Relaxed point defects in Zr5O2N (C2/c)

Each is one defect in a periodic cell, named by the atoms that it adds and removes. Nearby atoms may have rearranged, and its site needn't be the most stable one. Unless it was free, the lattice is the bulk crystal's, which may come from another functional.

One interstitial Br atom (BrN8O16Zr40), relaxed in r2SCAN with the lattice free:
65
Lattice="3.0475 5.6536 -7.8583 6.0717 -0.0142 -15.7356 -8.0575 -0.0297 -7.8303" pbc="T T T"
Zr 0.852 3.753 -27.932
N -0.354 5.555 -27.462
O 0.131 2.784 -25.994
Zr -1.142 4.661 -25.502
O 3.081 5.604 -25.071
Zr 1.792 3.694 -24.703
Zr -0.682 1.783 -23.99
Zr 4.82 4.625 -24.018
N -1.886 5.609 -23.548
Zr -0.126 4.669 -22.396
O -1.417 2.775 -22.075
Zr -2.665 0.866 -21.598
Zr 2.862 3.698 -21.58
O 1.509 5.539 -21.134
Zr 0.316 1.858 -20.838
Zr 5.884 4.717 -20.794
Zr 3.354 0.952 -20.085
Zr -2.186 3.781 -20.025
N 2.092 2.763 -19.622
Zr 0.781 4.582 -19.198
Zr -1.642 0.862 -18.454
Zr 3.886 3.712 -18.476
O 2.602 -0.001 -18.178
O -2.856 2.791 -18.064
O 2.563 5.574 -18.108
Zr 1.299 1.826 -17.697
Zr -4.206 4.673 -17.663
O 5.645 2.814 -17.21
O 0.028 5.618 -17.153
Zr 4.373 0.879 -16.973
Zr -1.235 3.715 -16.843
Zr 1.823 4.638 -16.199
Zr -3.705 1.784 -16.105
N 0.521 2.785 -15.674
N -4.971 5.615 -15.722
Zr -0.711 0.916 -15.275
Zr 4.889 3.814 -15.323
Zr 2.45 1.717 -14.841
O 2.959 3.762 -14.696
Zr -3.213 4.701 -14.545
O -4.461 2.782 -14.212
O 1.051 5.585 -14.206
O 1.103 0.009 -14.134
Zr -0.342 3.759 -13.771
Zr -5.7 0.916 -13.719
O -1.521 5.602 -13.237
Zr -2.768 1.86 -12.938
Zr 2.962 4.958 -12.926
Br 1.702 2.709 -12.563
Zr 0.093 0.814 -12.155
N -6.436 0.045 -11.716
N -1.11 2.779 -11.743
Zr -2.246 4.619 -11.352
Zr 3.601 1.755 -11.264
Zr -4.701 0.901 -10.575
Zr 0.679 3.726 -10.42
Zr -1.736 1.85 -9.789
O 2.532 2.851 -9.379
Zr 1.289 0.874 -8.998
N -2.482 2.791 -7.825
Zr -3.749 0.973 -7.38
Zr 1.818 3.836 -7.421
Zr -0.653 1.905 -6.686
O 1.025 2.85 -5.422
Zr 0.322 1.92 -3.482
